Relaxed point defects in CoPt8 (I4/mmm)

Each is one defect in a periodic cell, named by the atoms that it adds and removes. Nearby atoms may have rearranged, and its site needn't be the most stable one. Unless it was free, the lattice is the bulk crystal's, which may come from another functional.

One Co vacancy (Co7Pt64, net moment 29.3 μB), relaxed in r2SCAN:
71
Lattice="-8.303 0 7.8037 0 8.303 7.8037 -16.6059 16.6059 15.6074" pbc="T T T"
Pt -1.334 1.334 1.932
Pt -2.801 2.801 3.903
Co -4.151 4.151 5.846
Pt -8.303 2.698 7.804
Pt -5.509 2.794 7.804
Pt -5.498 5.498 7.804
Pt -2.794 5.509 7.804
Pt -8.303 5.57 7.804
Co -8.303 8.303 7.804
Pt -5.57 8.303 7.804
Pt -2.698 8.303 7.804
Pt -9.72 4.144 9.752
Pt -6.886 4.144 9.752
Pt -4.144 6.886 9.752
Pt -9.652 6.953 9.757
Pt -6.953 6.953 9.757
Pt -9.652 9.652 9.757
Pt -6.953 9.652 9.757
Pt -4.144 9.72 9.752
Pt -11.104 5.502 11.704
Pt -8.303 5.576 11.712
Pt -11.03 8.303 11.712
Co -8.303 8.303 11.715
Pt -5.576 8.303 11.712
Pt -8.303 11.03 11.712
Pt -11.104 11.104 11.704
Pt -5.502 11.104 11.704
Co -12.454 12.454 13.65
Pt -12.447 6.886 13.659
Pt -9.637 6.969 13.676
Pt -9.637 9.637 13.676
Pt -6.969 9.637 13.676
Pt -12.447 9.72 13.659
Pt -9.72 12.447 13.659
Pt -6.886 12.447 13.659
Pt -16.606 11.036 15.607
Pt -13.8 11.108 15.607
Pt -11.097 11.097 15.607
Pt -13.811 13.811 15.607
Pt -11.108 13.8 15.607
Pt -16.606 13.908 15.607
Pt -13.908 16.606 15.607
Pt -11.036 16.606 15.607
Pt -17.94 15.272 17.539
Pt -15.272 15.272 17.539
Pt -15.272 17.94 17.539
Pt -18.023 12.462 17.555
Pt -15.189 12.462 17.555
Co -12.454 12.454 17.565
Pt -12.462 15.189 17.555
Pt -12.462 18.023 17.555
Pt -19.407 13.805 19.511
Pt -13.805 13.805 19.511
Pt -16.606 13.879 19.503
Pt -19.333 16.606 19.503
Co -16.606 16.606 19.5
Pt -13.879 16.606 19.503
Pt -16.606 19.333 19.503
Pt -13.805 19.407 19.511
Pt -20.765 15.189 21.463
Pt -17.955 15.256 21.458
Pt -15.256 15.256 21.458
Pt -20.765 18.023 21.463
Pt -17.955 17.955 21.458
Pt -15.256 17.955 21.458
Pt -18.023 20.765 21.463
Pt -15.189 20.765 21.463
Pt -19.411 19.411 23.411
Co -20.757 20.757 25.369
Pt -22.107 22.107 27.312
Pt -23.574 23.574 29.283
